Relaxed crystal structures

Yb2MnSe4 (Fd-3m), relaxed in r2SCAN:
{"group": "Fd-3m", "origin": 2, "cell": {"a": 11.461}, "sites": [["Yb", "16c", 0, 0, 0], ["Mn", "8b", 0.375, 0.375, 0.375], ["Se", "32e", 0.2475, 0.2475, 0.2475]]}

NaMgMn2Se4 (I-4), relaxed in r2SCAN:
{"group": "I-4", "cell": {"a": 6.094, "c": 11.489}, "sites": [["Na", "2a", 0, 0, 0], ["Mg", "2c", 0, 0.5, 0.25], ["Mn", "2b", 0, 0, 0.5], ["Mn", "2d", 0, 0.5, 0.75], ["Se", "8g", 0.2802, 0.2683, 0.1335]]}

LiMn2Se2S (Cmc21), relaxed in r2SCAN:
{"group": "Cmc2_1", "cell": {"a": 11.889, "b": 7.026, "c": 6.675}, "sites": [["Li", "4a", 0, 0.1454, 0.505], ["Mn", "8b", 0.1601, 0.3277, -0.022], ["S", "4a", 0, 0.1726, 0.8658], ["Se", "8b", 0.1683, 0.338, 0.3529]]}

LiMn2Se2S (Cc), relaxed in r2SCAN:
{"group": "Cc", "cell": {"a": 6.956, "b": 12.108, "c": 6.964, "beta": 108.93}, "sites": [["Li", "4a", 0, 0.0731, 0], ["Mn", "4a", -0.035, 0.4164, -0.0247], ["Mn", "4a", -0.0109, 0.7556, -0.0244], ["S", "4a", 0.1127, 0.0879, 0.3636], ["Se", "4a", 0.1059, 0.4181, 0.3537], ["Se", "4a", 0.109, 0.7485, 0.3545]]}

Cs3Li2Mn3Se6 (F222), relaxed in r2SCAN:
{"group": "F222", "cell": {"a": 17.96, "b": 6.033, "c": 14.632}, "sites": [["Cs", "4a", 0, 0, 0], ["Cs", "8e", 0.3322, 0, 0], ["Mn", "4d", 0.25, 0.25, 0.75], ["Mn", "8j", 0.0892, 0.25, 0.25], ["Li", "8j", 0.5826, 0.25, 0.25], ["Se", "8g", 0, 0, 0.3437], ["Se", "16k", 0.3333, -0.0061, 0.3459]]}
